Relaxed structures from a DFT study of the aqueous cleavage of the Sc-O bond of Sc(OH)F(H2O)-OSc(OH)2(H2O) (a cluster model of Sc2O3) by H3PO4; 3 further explicit waters

They can include metastable forms and fragments. Learned potentials proposed many of the starting structures.

The reactants' complex (1 F, 16 H, 13 O, 1 P and 2 Sc atoms, singlet), relaxed in B3LYP-D4 in a continuum of water:
33
pbc="F F F"
O 1.91 0.92 -1.849
Sc 0.282 1.784 -0.952
O 0.285 3.584 -1.666
O -0.979 0.334 -1.905
O 1.149 1.427 0.929
Sc 1.745 -0.419 1.574
O 0.807 -1.914 0.461
O -1.496 2.186 0.291
F 3.001 -0.846 2.938
O -2.974 -0.637 -0.603
P -2.612 -1.111 0.797
O -1.684 -2.314 0.848
O -3.974 -1.663 1.5
O -2.096 0.059 1.661
O 1.019 -1.57 -2.203
O 3.229 -0.239 0.021
O 0.079 -0.373 2.914
H 2.395 1.385 -2.546
H 0.83 3.913 -2.393
H -1.791 -0.026 -1.398
H -0.484 -0.455 -2.215
H -0.195 -2.083 0.626
H -1.784 1.384 0.843
H -2.292 2.52 -0.15
H 0.933 -1.892 -0.526
H 3.709 -1.022 -0.289
H -4.69 -1.007 1.506
H 2.829 0.226 -0.799
H 0.778 1.99 1.628
H 1.424 -2.152 -2.863
H -0.036 -1.066 3.583
H -0.832 -0.216 2.464
H 1.513 -0.705 -2.228

The products' complex (1 F, 16 H, 13 O, 1 P and 2 Sc atoms, singlet), relaxed in B3LYP-D4 in a continuum of water:
33
pbc="F F F"
O 1.885 -2.097 0.327
Sc 2.116 -0.415 -1.043
O 1.149 -1.439 -2.452
O 1.563 1.368 -2.134
O 1.392 0.735 0.647
Sc -1.976 0.537 -0.857
O -1.477 2.349 0.202
O 4.04 -0.381 -1.144
F -3.808 0.594 -1.379
O -0.051 -0.353 2.564
P -1.136 -1.175 1.888
O -0.611 -2.344 1.061
O -2.025 -1.745 3.108
O -2.064 -0.295 1.028
O -0.747 2.267 2.725
O -0.957 1.356 -2.402
O -1.246 -1.412 -1.416
H 2.452 -2.114 1.114
H 1.394 -2.355 -2.647
H 0.534 1.419 -2.272
H 1.852 2.234 -1.808
H -1.227 2.373 1.178
H 4.638 -0.885 -1.713
H -0.368 -1.44 -1.921
H -1.086 3.122 -0.231
H -1.16 1.053 -3.299
H -2.75 -2.327 2.825
H 0.938 -2.242 0.651
H -0.518 1.303 2.789
H 0.891 1.54 0.44
H -1.066 -1.929 -0.588
H -1.477 2.402 3.348
H 0.905 0.299 1.412

An intermediate (1 F, 16 H, 13 O, 1 P and 2 Sc atoms, singlet), relaxed in B3LYP-D4 in a continuum of water:
33
pbc="F F F"
O 1.712 -2.121 1.11
Sc 1.428 -1.383 -0.769
O 3.113 -1.745 -1.66
O -0.277 -2.694 -1.112
O 1.105 0.445 0.096
Sc -0.096 0.839 1.82
O -0.703 -1.285 1.96
O 0.528 -0.433 -2.599
F -0.626 1.384 3.596
O -1.728 0.711 -1.784
P -2.359 0.226 -0.494
O -2.272 -1.278 -0.252
O -3.917 0.632 -0.634
O -1.823 0.987 0.74
O -0.042 2.809 -1.352
O 1.758 -0.015 2.716
O 0.217 2.964 1.302
H 2.141 -2.97 1.286
H 3.413 -1.385 -2.507
H -0.418 -2.996 -2.023
H -1.117 -2.194 -0.844
H -1.351 -1.457 1.228
H 1.057 0.266 -3.013
H -0.346 -0.004 -2.351
H 0.093 -1.844 1.755
H 1.941 -0.865 2.211
H -4.46 0.351 0.12
H 1.725 -0.255 3.655
H 1.041 1.166 -0.552
H -0.733 2.128 -1.561
H 1.045 3.395 1.565
H 0.133 3.079 0.314
H -0.184 3.543 -1.967

An intermediate (1 F, 16 H, 13 O, 1 P and 2 Sc atoms, singlet), relaxed in B3LYP-D4 in a continuum of water:
33
pbc="F F F"
O 1.757 -2.199 0.361
Sc 2.061 -0.644 -1.123
O 1.163 -1.765 -2.48
O 1.8 1.085 -2.396
O 0.681 0.555 0.16
Sc -1.683 0.584 -0.754
O -1.7 2.436 0.402
O 3.981 -0.578 -1.01
F -3.472 0.712 -1.416
O -0.014 -0.414 2.48
P -1.17 -1.253 1.934
O -0.716 -2.486 1.169
O -2.05 -1.815 3.16
O -2.082 -0.365 1.065
O -0.693 2.19 2.832
O -0.694 1.425 -2.306
O -1.225 -1.461 -1.38
H 2.341 -2.22 1.134
H 1.215 -1.566 -3.426
H 0.785 1.308 -2.434
H 2.271 1.903 -2.176
H -1.341 2.399 1.341
H 4.684 -0.828 -1.624
H -0.393 -1.61 -1.922
H -1.341 3.239 -0.007
H -1.148 1.636 -3.134
H -2.387 -1.122 3.752
H 0.818 -2.36 0.702
H -0.457 1.225 2.814
H 0.909 1.499 0.209
H -1.109 -2.024 -0.576
H -1.354 2.281 3.534
H 0.563 0.235 1.116

A reactant or product on its own (1 F, 5 H, 6 O, 1 P and 1 Sc atoms, singlet), relaxed in B3LYP-D4 in a continuum of water:
14
pbc="F F F"
O -0.265 0.497 -2.093
P 0.528 -0.836 -1.769
O 2.02 -0.605 -2.306
O -0.024 -2.002 -2.496
O 0.606 -0.952 -0.235
Sc 0.067 0.191 1.315
O -1.53 -0.766 2.356
O -0.612 1.655 0.227
F 1.509 0.667 2.441
H 2.489 0.141 -1.894
H -2.463 -0.687 2.094
H -1.514 -0.972 3.306
H -0.429 1.077 -1.276
H -0.382 2.591 0.329
